Relaxed structures from a DFT study of the aqueous cleavage of the Sn-O bond of Sn(OH)2F-OSn(OH)3 (a cluster model of SnO2) by HF; 3 further explicit waters

They can include metastable forms and fragments. Learned potentials proposed many of the starting structures.

The reactants' complex (2 F, 12 H, 9 O and 2 Sn atoms, singlet), relaxed in B3LYP-D4 in a continuum of water:
25
pbc="F F F"
O 1.38 1.718 -0.009
Sn 1.815 0.056 -1.076
O 0.426 -0.381 -2.483
O 3.067 -1.298 -0.323
O 0.385 -0.893 0.226
Sn -1.628 -0.534 0.702
O -1.2 -0.941 2.674
O -3.529 0.071 0.868
F -2.008 -2.459 0.348
F 1.002 -1.891 2.817
O -1.867 -0.178 -1.414
O 3.196 0.86 -2.319
O -0.982 1.536 0.944
H 1.736 2.528 -0.41
H 0.619 0.042 -3.335
H 3.947 -1.201 -0.724
H -1.29 -0.159 3.243
H -3.82 0.046 1.794
H 0.832 -1.342 0.973
H -2.305 0.661 -1.639
H -0.989 -0.224 -1.951
H 0.055 -1.485 2.837
H 2.806 1.543 -2.888
H -1.599 2.196 0.586
H -0.051 1.729 0.558

The products' complex (2 F, 12 H, 9 O and 2 Sn atoms, singlet), relaxed in B3LYP-D4 in a continuum of water:
25
pbc="F F F"
O 1.548 -1.156 -0.968
Sn 2.117 -0.366 0.797
O 3.064 -1.331 2.262
O 0.425 -1.55 1.502
O 3.677 0.618 -0.035
Sn -2.372 0.097 -0.932
O -0.458 0.129 -1.959
O -1.53 1.235 0.728
F -3.084 -1.115 -2.365
F -4.133 0.162 0.028
O -2.693 1.808 -1.935
O 0.974 1.218 1.297
O -1.706 -1.49 0.138
H -1.79 2.172 0.715
H 3.998 -1.064 2.294
H -0.445 -1.502 0.947
H -0.129 1.012 -2.198
H -0.522 1.215 0.915
H 4.289 0.951 0.641
H -3.611 2.1 -1.816
H 2.261 -1.083 -1.624
H 0.326 -0.39 -1.56
H 1.402 2.056 1.056
H 0.185 -1.41 2.433
H -1.794 -2.318 -0.361

An intermediate (2 F, 12 H, 9 O and 2 Sn atoms, singlet), relaxed in B3LYP-D4 in a continuum of water:
25
pbc="F F F"
O 1.049 3.487 -1.156
Sn 0.326 2.206 0.187
O 1.586 0.986 1.193
O -1.581 1.548 0.086
O 0.612 0.764 -1.396
Sn 0.347 -1.297 -1.565
O -1.544 -0.962 -0.538
O 1.221 -1.445 0.408
F 2.163 -1.399 -2.386
F -0.577 -1.021 -3.313
O 0.058 -3.275 -1.441
O 0.068 3.607 1.626
O -0.976 -2.34 1.756
H 1.073 4.385 -0.786
H 1.639 1.209 2.137
H -2.122 1.875 0.823
H -1.672 0.011 -0.269
H 1.424 -0.526 0.799
H 1.02 1.153 -2.188
H -0.451 -3.597 -2.202
H -1.194 -1.957 2.621
H 0.576 -1.865 1.034
H -0.311 3.218 2.431
H -1.558 -1.48 0.307
H -1.175 -3.286 1.833
